Relaxed structures from a DFT study of the fcc Ir(111) / 7 atomic planes of N-terminated rock-salt TiN(111) / fcc Ir(111) junction

They can include metastable forms and reference structures, such as a clean host or a free molecule. Learned potentials proposed many of the starting structures, and made any amorphous part.

The stack (Ir155N52Ti39), relaxed in r2SCAN under constraints:
246
Lattice="10.8468 0 0 -5.4234 9.3936 0 0 0 42" pbc="T T F"
Ir 0 1.566 6.5
Ir 2.712 1.566 6.5
Ir 5.423 1.566 6.5
Ir 8.135 1.566 6.5
Ir -1.356 3.914 6.5
Ir 1.356 3.914 6.5
Ir 4.068 3.914 6.5
Ir 6.779 3.914 6.5
Ir -2.712 6.262 6.5
Ir 0 6.262 6.5
Ir 2.712 6.262 6.5
Ir 5.423 6.262 6.5
Ir -4.068 8.611 6.5
Ir -1.356 8.611 6.5
Ir 1.356 8.611 6.5
Ir 4.068 8.611 6.5
Ir 1.356 0.783 8.723
Ir 4.068 0.783 8.723
Ir 6.779 0.783 8.723
Ir 9.491 0.783 8.723
Ir 0 3.131 8.723
Ir 2.712 3.131 8.723
Ir 5.423 3.131 8.723
Ir 8.135 3.131 8.723
Ir -1.356 5.48 8.723
Ir 1.356 5.48 8.723
Ir 4.068 5.48 8.723
Ir 6.779 5.48 8.723
Ir -2.712 7.828 8.723
Ir 0 7.828 8.723
Ir 2.712 7.828 8.723
Ir 5.423 7.828 8.723
Ir 2.708 -0.001 10.917
Ir 8.131 0 10.933
Ir 10.835 0.006 10.933
Ir 4.076 2.344 10.924
Ir -1.358 2.357 10.931
Ir 1.364 2.351 10.926
Ir 6.787 2.353 10.93
Ir 0.007 4.697 10.929
Ir 2.713 4.695 10.915
Ir 5.422 4.702 10.929
Ir 8.135 4.695 10.929
Ir -1.364 7.042 10.923
Ir 1.351 7.041 10.921
Ir 4.062 7.05 10.923
Ir 6.769 7.051 10.928
Ir -0.003 9.387 10.925
Ir 1.397 3.938 13.146
Ir 4.115 3.914 13.149
Ir 2.678 6.24 13.134
Ir 5.469 1.533 13.157
Ir 0.014 1.62 13.157
Ir 2.747 1.57 13.152
Ir 8.141 1.59 13.168
Ir -1.349 3.913 13.171
Ir 6.805 3.917 13.159
Ir -0.021 6.219 13.155
Ir -2.752 6.255 13.158
Ir 5.387 6.301 13.15
Ir 1.347 8.547 13.158
Ir -4.093 8.643 13.161
Ir -1.374 8.584 13.156
Ir 4.029 8.652 13.174
Ir 6.868 0.61 15.343
Ir 4.146 0.715 15.332
Ir 1.397 0.892 15.327
Ir 9.53 1.097 15.325
Ir 5.643 3.02 15.319
Ir 2.913 3.116 15.336
Ir -1.556 5.397 15.315
Ir 3.994 5.479 15.291
Ir -0.06 7.68 15.319
Ir -2.801 7.82 15.328
Ir 5.311 7.991 15.341
Ir 0.176 3.353 15.351
Ir 6.612 5.534 15.352
Ir 2.58 7.608 15.363
N 2.808 6.298 17.014
N 9.435 1.909 17.166
N 6.459 2.72 17.16
N 3.526 3.409 17.243
N 0.659 4.128 17.157
N -2.176 4.868 17.175
N 5.739 5.56 17.21
N -0.085 7.047 17.227
N 1.92 9.19 17.173
N 4.392 0.55 17.303
N 1.493 1.167 17.298
N -3.009 7.738 17.306
N 4.89 8.376 17.256
Ti 7.735 1.502 18.081
Ti 1.889 2.903 18.137
Ti -0.989 3.603 18.123
Ti 6.996 4.366 18.113
Ti 1.116 5.786 18.144
Ti 2.759 0.024 18.234
Ti -0.194 0.694 18.157
Ti 4.815 2.249 18.175
Ti 4.028 5.113 18.165
Ti -1.745 6.526 18.181
Ti 6.156 7.225 18.194
Ti 3.179 7.97 18.164
Ti 0.247 8.737 18.178
N 9.026 0.264 19.481
N 6.109 0.998 19.493
N 3.175 1.722 19.531
N 0.253 2.432 19.501
N 8.195 3.16 19.476
N 5.272 3.891 19.486
N 2.346 4.609 19.471
N -0.556 5.321 19.494
N -3.462 6.036 19.526
N 4.449 6.762 19.489
N 1.535 7.484 19.475
N -1.385 8.205 19.541
N -4.314 8.925 19.543
Ti 4.434 0.5 20.718
Ti 1.502 1.26 20.707
Ti 9.436 1.956 20.678
Ti 6.517 2.661 20.678
Ti 3.593 3.395 20.688
Ti 0.691 4.146 20.701
Ti -2.22 4.845 20.72
Ti 5.714 5.538 20.693
Ti 2.797 6.276 20.671
Ti -0.121 7.002 20.697
Ti -3.052 7.726 20.747
Ti 4.876 8.442 20.679
Ti 1.946 9.166 20.656
N 3.19 7.973 21.843
N 2.769 0.028 21.916
N -0.15 0.762 21.876
N 7.768 1.473 21.864
N 4.861 2.189 21.895
N 1.94 2.922 21.911
N -0.981 3.643 21.914
N 6.955 4.353 21.906
N 4.036 5.083 21.871
N 1.115 5.79 21.887
N -1.82 6.512 21.942
N 6.128 7.258 21.889
N 0.262 8.687 21.888
Ti 9.009 0.287 23.182
Ti 6.092 0.964 23.212
Ti 3.211 1.717 23.203
Ti 5.254 3.9 23.213
Ti 2.372 4.577 23.216
Ti 4.462 6.812 23.186
Ti 1.532 7.44 23.183
Ti -4.293 8.997 23.232
Ti 0.258 2.442 23.254
Ti 8.139 3.163 23.272
Ti -0.596 5.252 23.348
Ti -1.365 8.188 23.285
Ti -3.461 6.094 23.355
N 9.402 1.951 24.141
N 5.685 5.621 24.128
N 2.82 6.293 24.098
N 4.846 8.503 24.085
N 1.937 9.133 24.079
N 4.419 0.488 24.21
N 1.53 1.28 24.223
N 6.478 2.636 24.174
N 3.649 3.377 24.223
N 0.737 4.113 24.244
N -0.11 6.947 24.192
N -3.069 7.794 24.231
N -2.259 4.806 24.321
Ir 6.157 1.949 26.041
Ir 4.343 3.895 26.03
Ir 1.652 4.139 26.042
Ir 5.909 6.224 26.023
Ir -0.81 9.1 26.044
Ir 0.82 1.627 26.059
Ir 8.903 1.753 26.058
Ir 7.707 4.208 26.058
Ir 3.181 6.407 26.055
Ir 0.488 6.656 26.06
Ir -3.424 8.552 26.058
Ir 4.714 8.697 26.058
Ir 1.958 8.895 26.056
Ir 0.621 0.151 28.214
Ir 3.28 0.185 28.214
Ir 6.016 0.23 28.224
Ir 8.767 0.184 28.222
Ir -0.705 2.544 28.211
Ir 1.96 2.543 28.216
Ir 4.65 2.516 28.215
Ir 7.456 2.556 28.211
Ir 6.031 4.827 28.193
Ir -2.088 4.901 28.238
Ir 0.537 4.931 28.215
Ir 3.269 4.859 28.22
Ir -3.474 7.177 28.219
Ir 4.653 7.181 28.215
Ir -0.789 7.26 28.208
Ir 1.94 7.26 28.23
Ir 1.955 0.964 30.444
Ir 4.664 0.971 30.445
Ir 10.098 0.967 30.449
Ir 0.596 3.323 30.439
Ir 3.305 3.315 30.445
Ir 6.025 3.315 30.435
Ir 1.942 5.676 30.449
Ir 4.661 5.658 30.445
Ir 7.382 5.658 30.445
Ir -2.116 8.009 30.442
Ir 0.599 8.026 30.445
Ir 6.023 8 30.444
Ir 7.39 0.973 30.451
Ir 8.743 3.317 30.455
Ir -0.765 5.672 30.451
Ir 3.317 8.014 30.459
Ir 0.6 1.751 32.648
Ir 3.311 1.751 32.648
Ir 6.023 1.751 32.648
Ir 8.735 1.751 32.648
Ir -0.756 4.1 32.648
Ir 1.955 4.1 32.648
Ir 4.667 4.1 32.648
Ir 7.379 4.1 32.648
Ir -2.112 6.448 32.648
Ir 0.6 6.448 32.648
Ir 3.311 6.448 32.648
Ir 6.023 6.448 32.648
Ir -3.468 8.797 32.648
Ir -0.756 8.797 32.648
Ir 1.955 8.797 32.648
Ir 4.667 8.797 32.648
Ir 0.6 0.186 34.871
Ir 3.311 0.186 34.871
Ir 6.023 0.186 34.871
Ir 8.735 0.186 34.871
Ir -0.756 2.534 34.871
Ir 1.955 2.534 34.871
Ir 4.667 2.534 34.871
Ir 7.379 2.534 34.871
Ir -2.112 4.883 34.871
Ir 0.6 4.883 34.871
Ir 3.311 4.883 34.871
Ir 6.023 4.883 34.871
Ir -3.468 7.231 34.871
Ir -0.756 7.231 34.871
Ir 1.955 7.231 34.871
Ir 4.667 7.231 34.871

The stack (Ir156N52Ti39), relaxed in r2SCAN under constraints:
247
Lattice="10.8468 0 0 -5.4234 9.3936 0 0 0 42" pbc="T T F"
Ir 0 1.566 6.5
Ir 2.712 1.566 6.5
Ir 5.423 1.566 6.5
Ir 8.135 1.566 6.5
Ir -1.356 3.914 6.5
Ir 1.356 3.914 6.5
Ir 4.068 3.914 6.5
Ir 6.779 3.914 6.5
Ir -2.712 6.262 6.5
Ir 0 6.262 6.5
Ir 2.712 6.262 6.5
Ir 5.423 6.262 6.5
Ir -4.068 8.611 6.5
Ir -1.356 8.611 6.5
Ir 1.356 8.611 6.5
Ir 4.068 8.611 6.5
Ir 1.356 0.783 8.723
Ir 4.068 0.783 8.723
Ir 6.779 0.783 8.723
Ir 9.491 0.783 8.723
Ir 0 3.131 8.723
Ir 2.712 3.131 8.723
Ir 5.423 3.131 8.723
Ir 8.135 3.131 8.723
Ir -1.356 5.48 8.723
Ir 1.356 5.48 8.723
Ir 4.068 5.48 8.723
Ir 6.779 5.48 8.723
Ir -2.712 7.828 8.723
Ir 0 7.828 8.723
Ir 2.712 7.828 8.723
Ir 5.423 7.828 8.723
Ir 5.42 0 10.932
Ir 8.124 0.006 10.933
Ir 10.844 -0.001 10.916
Ir 1.366 2.344 10.924
Ir -1.347 2.351 10.925
Ir 4.077 2.352 10.93
Ir 6.778 2.356 10.931
Ir -2.703 4.697 10.929
Ir 0.002 4.695 10.915
Ir 2.712 4.703 10.929
Ir 5.425 4.694 10.929
Ir -1.359 7.041 10.92
Ir 1.351 7.05 10.923
Ir 6.772 7.042 10.923
Ir 4.058 7.05 10.927
Ir -2.713 9.387 10.925
Ir -1.311 3.938 13.144
Ir 1.406 3.913 13.148
Ir -0.03 6.241 13.135
Ir 2.678 6.301 13.149
Ir 2.76 1.533 13.157
Ir 0.037 1.569 13.151
Ir 5.432 1.589 13.168
Ir 8.153 1.62 13.157
Ir 4.096 3.917 13.157
Ir 6.789 3.912 13.171
Ir -2.73 6.219 13.154
Ir 5.385 6.255 13.157
Ir -1.363 8.547 13.158
Ir -4.084 8.585 13.155
Ir 4.044 8.643 13.161
Ir 1.32 8.652 13.174
Ir 4.16 0.609 15.344
Ir 1.437 0.714 15.333
Ir 9.534 0.89 15.327
Ir 6.82 1.093 15.324
Ir 2.933 3.019 15.316
Ir 0.204 3.115 15.333
Ir 8.314 3.348 15.348
Ir 6.583 5.396 15.312
Ir 1.287 5.479 15.289
Ir -2.769 7.68 15.315
Ir 5.336 7.819 15.327
Ir 2.601 7.992 15.344
Ir 3.903 5.534 15.352
Ir -0.129 7.607 15.367
N 0.095 6.299 17.014
N 6.723 1.894 17.17
N 3.747 2.712 17.157
N 0.806 3.404 17.243
N -2.055 4.123 17.154
N 5.958 4.865 17.166
N 3.014 5.561 17.204
N -2.793 7.048 17.221
N -0.79 9.185 17.174
N 1.683 0.542 17.304
N 9.622 1.155 17.301
N 5.121 7.739 17.304
N 2.174 8.377 17.261
Ti 5.016 1.495 18.086
Ti -0.837 2.894 18.134
Ti 7.132 3.59 18.106
Ti 4.276 4.37 18.099
Ti -1.6 5.776 18.141
Ti 0.055 0.029 18.235
Ti 7.939 0.686 18.18
Ti 2.098 2.251 18.162
Ti 1.305 5.114 18.162
Ti 6.395 6.529 18.163
Ti 3.449 7.232 18.193
Ti 0.473 7.964 18.179
Ti -2.454 8.734 18.183
N 6.315 0.257 19.498
N 3.404 0.997 19.495
N 0.457 1.708 19.535
N 8.39 2.42 19.507
N 5.487 3.151 19.463
N 2.552 3.883 19.477
N -0.372 4.6 19.466
N 7.581 5.321 19.477
N 4.661 6.038 19.507
N 1.722 6.761 19.495
N -1.177 7.488 19.478
N -4.1 8.206 19.535
N 3.808 8.918 19.555
Ti 1.764 0.49 20.719
Ti 9.644 1.216 20.734
Ti 6.726 1.943 20.699
Ti 3.823 2.668 20.652
Ti 0.859 3.381 20.675
Ti -2.053 4.126 20.674
Ti 5.908 4.865 20.678
Ti 2.97 5.552 20.676
Ti 0.04 6.265 20.684
Ti -2.826 7.018 20.693
Ti 5.091 7.726 20.737
Ti 2.141 8.423 20.717
Ti -0.745 9.154 20.695
N 4.238 4.374 21.846
N 1.299 5.072 21.847
N 0.069 0.009 21.923
N 7.977 0.741 21.927
N 5.076 1.476 21.881
N 2.153 2.18 21.858
N -0.786 2.891 21.883
N 7.154 3.642 21.891
N -1.615 5.793 21.892
N 6.329 6.532 21.916
N 3.39 7.249 21.902
N 0.467 7.967 21.902
N -2.431 8.681 21.911
Ti 3.439 1.016 23.201
Ti 0.518 1.633 23.244
Ti 5.513 3.223 23.203
Ti 2.555 3.867 23.16
Ti -0.36 4.549 23.194
Ti 7.589 5.342 23.214
Ti 1.654 6.768 23.221
Ti -1.194 7.496 23.216
Ti 6.331 0.324 23.299
Ti 8.435 2.404 23.28
Ti 4.597 6.07 23.259
Ti -4.123 8.178 23.26
Ti 3.772 8.918 23.298
N 3.834 2.729 24.083
N 0.924 3.351 24.086
N 5.873 4.913 24.143
N 2.905 5.545 24.095
N 0.006 6.217 24.137
N 1.806 0.462 24.165
N 9.7 1.189 24.225
N 6.733 2.028 24.226
N -2.016 4.084 24.19
N 5.064 7.747 24.24
N 2.088 8.432 24.227
N -0.768 9.193 24.21
N -2.829 6.978 24.366
Ir 5.117 0.602 26.047
Ir -1.592 3.284 26.039
Ir -0.116 5.646 26.048
Ir -1.82 7.812 26.025
Ir 4.147 7.766 26.043
Ir 2.353 0.744 26.075
Ir -0.375 0.9 26.079
Ir 6.591 2.869 26.072
Ir 3.847 3.013 26.058
Ir 1.103 3.19 26.062
Ir 5.312 5.281 26.054
Ir -2.947 5.517 26.102
Ir 2.626 5.483 26.065
Ir 1.444 7.935 26.068
Ir 2.48 2.334 28.237
Ir 5.218 2.275 28.234
Ir 7.949 2.308 28.233
Ir -0.228 2.363 28.234
Ir 6.602 4.635 28.242
Ir -1.541 4.729 28.244
Ir 1.171 4.718 28.231
Ir 3.889 4.651 28.24
Ir 2.565 7.041 28.236
Ir 5.265 7.003 28.248
Ir -0.186 7.081 28.218
Ir -4.317 9.373 28.236
Ir -1.618 9.352 28.231
Ir 1.177 9.382 28.224
Ir 3.868 9.367 28.222
Ir -2.95 7.043 28.254
Ir 3.859 1.547 30.466
Ir 6.585 1.543 30.463
Ir 9.289 1.546 30.461
Ir 1.147 1.553 30.469
Ir -0.201 3.908 30.464
Ir 2.509 3.9 30.474
Ir 5.225 3.887 30.467
Ir 7.938 3.899 30.463
Ir 3.873 6.24 30.466
Ir 6.578 6.241 30.477
Ir -1.556 6.251 30.467
Ir 1.155 6.258 30.459
Ir -2.918 8.593 30.471
Ir -0.203 8.597 30.457
Ir 2.517 8.6 30.461
Ir 5.228 8.587 30.463
Ir -0.202 0.766 32.669
Ir 2.51 0.766 32.669
Ir 5.221 0.766 32.669
Ir 7.933 0.766 32.669
Ir -1.558 3.115 32.669
Ir 1.154 3.115 32.669
Ir 3.865 3.115 32.669
Ir 6.577 3.115 32.669
Ir -2.914 5.463 32.669
Ir -0.202 5.463 32.669
Ir 2.51 5.463 32.669
Ir 5.221 5.463 32.669
Ir -4.27 7.812 32.669
Ir -1.558 7.812 32.669
Ir 1.154 7.812 32.669
Ir 3.865 7.812 32.669
Ir -0.202 2.332 34.892
Ir 2.51 2.332 34.892
Ir 5.221 2.332 34.892
Ir 7.933 2.332 34.892
Ir -1.558 4.68 34.892
Ir 1.154 4.68 34.892
Ir 3.865 4.68 34.892
Ir 6.577 4.68 34.892
Ir -2.914 7.029 34.892
Ir -0.202 7.029 34.892
Ir 2.51 7.029 34.892
Ir 5.221 7.029 34.892
Ir -4.27 9.377 34.892
Ir -1.558 9.377 34.892
Ir 1.154 9.377 34.892
Ir 3.865 9.377 34.892

The stack (Ir154N52Ti39), relaxed in r2SCAN under constraints:
245
Lattice="10.8468 0 0 -5.4234 9.3936 0 0 0 42" pbc="T T F"
Ir 0 1.566 6.5
Ir 2.712 1.566 6.5
Ir 5.423 1.566 6.5
Ir 8.135 1.566 6.5
Ir -1.356 3.914 6.5
Ir 1.356 3.914 6.5
Ir 4.068 3.914 6.5
Ir 6.779 3.914 6.5
Ir -2.712 6.262 6.5
Ir 0 6.262 6.5
Ir 2.712 6.262 6.5
Ir 5.423 6.262 6.5
Ir -4.068 8.611 6.5
Ir -1.356 8.611 6.5
Ir 1.356 8.611 6.5
Ir 4.068 8.611 6.5
Ir 1.356 0.783 8.723
Ir 4.068 0.783 8.723
Ir 6.779 0.783 8.723
Ir 9.491 0.783 8.723
Ir 0 3.131 8.723
Ir 2.712 3.131 8.723
Ir 5.423 3.131 8.723
Ir 8.135 3.131 8.723
Ir -1.356 5.48 8.723
Ir 1.356 5.48 8.723
Ir 4.068 5.48 8.723
Ir 6.779 5.48 8.723
Ir -2.712 7.828 8.723
Ir 0 7.828 8.723
Ir 2.712 7.828 8.723
Ir 5.423 7.828 8.723
Ir 0.003 0.003 10.925
Ir 8.128 0.007 10.931
Ir -1.351 2.349 10.932
Ir 1.368 2.348 10.929
Ir 4.075 2.348 10.93
Ir 6.778 2.348 10.901
Ir 0.002 4.691 10.924
Ir 2.713 4.703 10.923
Ir 5.417 4.7 10.931
Ir 8.131 4.689 10.931
Ir -1.364 7.035 10.928
Ir 1.347 7.044 10.922
Ir 6.773 7.047 10.924
Ir 4.06 7.056 10.927
Ir -2.712 9.388 10.924
Ir -0.003 9.387 10.93
Ir 5.448 1.564 13.144
Ir 8.122 1.591 13.147
Ir 6.764 3.892 13.143
Ir 4.069 3.958 13.149
Ir 1.315 8.591 13.148
Ir 0.043 1.599 13.159
Ir 2.774 1.565 13.158
Ir -1.319 3.889 13.151
Ir 1.405 3.937 13.156
Ir -2.742 6.206 13.16
Ir -0.004 6.205 13.155
Ir 2.665 6.295 13.153
Ir 5.369 6.282 13.16
Ir -4.068 8.609 13.163
Ir -1.347 8.552 13.16
Ir 4.033 8.665 13.158
Ir 6.772 2.353 15.243
Ir 4.226 0.642 15.315
Ir 1.477 0.805 15.323
Ir 9.534 0.986 15.315
Ir 2.994 3.066 15.323
Ir 0.222 3.271 15.34
Ir -1.554 5.259 15.327
Ir 6.579 5.408 15.314
Ir 3.835 5.597 15.335
Ir 0.01 7.563 15.339
Ir -2.75 7.709 15.324
Ir 5.343 7.917 15.321
Ir 2.623 8.103 15.322
N 4.682 0.199 17.212
N 9.683 1.607 17.215
N 6.785 2.346 17.175
N 3.806 3.07 17.174
N 0.871 3.821 17.163
N -1.947 4.559 17.185
N 5.984 5.229 17.217
N 3.031 5.879 17.159
N 0.16 6.716 17.16
N 2.213 8.796 17.174
N 1.731 0.898 17.291
N -2.788 7.442 17.294
N 5.145 8.087 17.291
Ti 8.023 1.09 18.099
Ti 5.084 1.889 18.101
Ti 2.149 2.622 18.148
Ti 7.249 4.032 18.116
Ti 1.352 5.481 18.142
Ti 3.442 7.583 18.13
Ti 0.072 0.402 18.181
Ti -0.75 3.312 18.172
Ti 4.301 4.727 18.15
Ti -1.523 6.22 18.17
Ti 6.401 6.896 18.191
Ti 0.524 8.386 18.154
Ti -2.408 9.127 18.194
N 6.369 0.655 19.474
N 3.441 1.393 19.497
N 0.507 2.113 19.508
N 8.448 2.837 19.493
N 5.533 3.544 19.479
N 2.598 4.262 19.481
N -0.313 5.003 19.499
N -3.209 5.713 19.516
N 4.706 6.425 19.498
N 1.784 7.145 19.478
N -1.132 7.884 19.514
N -4.059 8.608 19.534
N 3.852 9.324 19.495
Ti 4.69 0.166 20.696
Ti 1.762 0.933 20.698
Ti 9.688 1.647 20.695
Ti 6.774 2.325 20.663
Ti 3.864 3.048 20.672
Ti 0.939 3.805 20.713
Ti -1.98 4.528 20.725
Ti 5.975 5.216 20.693
Ti 3.05 5.926 20.668
Ti 0.114 6.664 20.698
Ti -2.802 7.416 20.729
Ti 5.12 8.129 20.677
Ti 2.195 8.828 20.655
N 3.445 7.64 21.837
N 0.106 0.433 21.874
N 8.022 1.138 21.861
N 5.118 1.854 21.883
N 2.199 2.593 21.905
N -0.728 3.316 21.92
N 7.204 4.021 21.902
N 4.291 4.748 21.863
N 1.366 5.461 21.886
N -1.568 6.19 21.937
N 6.38 6.927 21.878
N 0.515 8.354 21.876
N -2.397 9.095 21.904
Ti 6.343 0.637 23.202
Ti 3.466 1.383 23.19
Ti 5.511 3.572 23.201
Ti 2.629 4.239 23.214
Ti 4.718 6.484 23.184
Ti 1.786 7.106 23.181
Ti -4.037 8.666 23.217
Ti 3.835 9.35 23.185
Ti 0.513 2.104 23.257
Ti 8.392 2.837 23.268
Ti -0.337 4.918 23.346
Ti -3.204 5.769 23.347
Ti -1.109 7.858 23.273
N 9.654 1.62 24.138
N 5.941 5.289 24.12
N 3.076 5.959 24.09
N 5.104 8.173 24.078
N 2.188 8.802 24.072
N 4.676 0.157 24.203
N 1.788 0.947 24.217
N 6.731 2.305 24.169
N 3.906 3.044 24.215
N 0.991 3.783 24.241
N 0.142 6.62 24.187
N -2.815 7.465 24.224
N -2.008 4.477 24.317
Ir 6.409 1.612 26.033
Ir 4.6 3.561 26.023
Ir 1.909 3.803 26.036
Ir 6.162 5.889 26.016
Ir 3.435 6.072 26.047
Ir -3.172 8.218 26.05
Ir 2.211 8.559 26.048
Ir -0.558 8.764 26.036
Ir 1.074 1.291 26.05
Ir 9.155 1.417 26.053
Ir 7.956 3.871 26.05
Ir 0.742 6.32 26.052
Ir 4.967 8.362 26.051
Ir -0.452 2.207 28.204
Ir 2.213 2.206 28.208
Ir 4.902 2.179 28.207
Ir 7.708 2.219 28.203
Ir 3.522 4.522 28.211
Ir 6.284 4.49 28.184
Ir -1.835 4.564 28.23
Ir 0.79 4.594 28.207
Ir -3.222 6.84 28.209
Ir 4.906 6.844 28.207
Ir -0.536 6.923 28.2
Ir 2.192 6.923 28.222
Ir -4.55 9.209 28.206
Ir -1.891 9.242 28.205
Ir 3.596 9.24 28.214
Ir 0.845 9.287 28.216
Ir 2.208 0.627 30.435
Ir 4.917 0.634 30.436
Ir 7.643 0.636 30.442
Ir 10.351 0.629 30.44
Ir 0.849 2.985 30.43
Ir 3.558 2.977 30.436
Ir 6.278 2.977 30.427
Ir 8.995 2.98 30.446
Ir -0.512 5.335 30.442
Ir 2.195 5.338 30.441
Ir 4.914 5.321 30.436
Ir 7.635 5.321 30.436
Ir -1.863 7.671 30.433
Ir 0.852 7.689 30.437
Ir 6.276 7.663 30.436
Ir 3.57 7.676 30.451
Ir 0.852 1.413 32.639
Ir 3.564 1.413 32.639
Ir 6.276 1.413 32.639
Ir 8.987 1.413 32.639
Ir -0.503 3.762 32.639
Ir 2.208 3.762 32.639
Ir 4.92 3.762 32.639
Ir 7.632 3.762 32.639
Ir -1.859 6.11 32.639
Ir 0.852 6.11 32.639
Ir 3.564 6.11 32.639
Ir 6.276 6.11 32.639
Ir -3.215 8.459 32.639
Ir -0.503 8.459 32.639
Ir 2.208 8.459 32.639
Ir 4.92 8.459 32.639
Ir -0.503 2.196 34.862
Ir 2.208 2.196 34.862
Ir 4.92 2.196 34.862
Ir 7.632 2.196 34.862
Ir -1.859 4.545 34.862
Ir 0.852 4.545 34.862
Ir 3.564 4.545 34.862
Ir 6.276 4.545 34.862
Ir -3.215 6.893 34.862
Ir -0.503 6.893 34.862
Ir 2.208 6.893 34.862
Ir 4.92 6.893 34.862
Ir -4.571 9.241 34.862
Ir -1.859 9.241 34.862
Ir 0.852 9.241 34.862
Ir 3.564 9.241 34.862
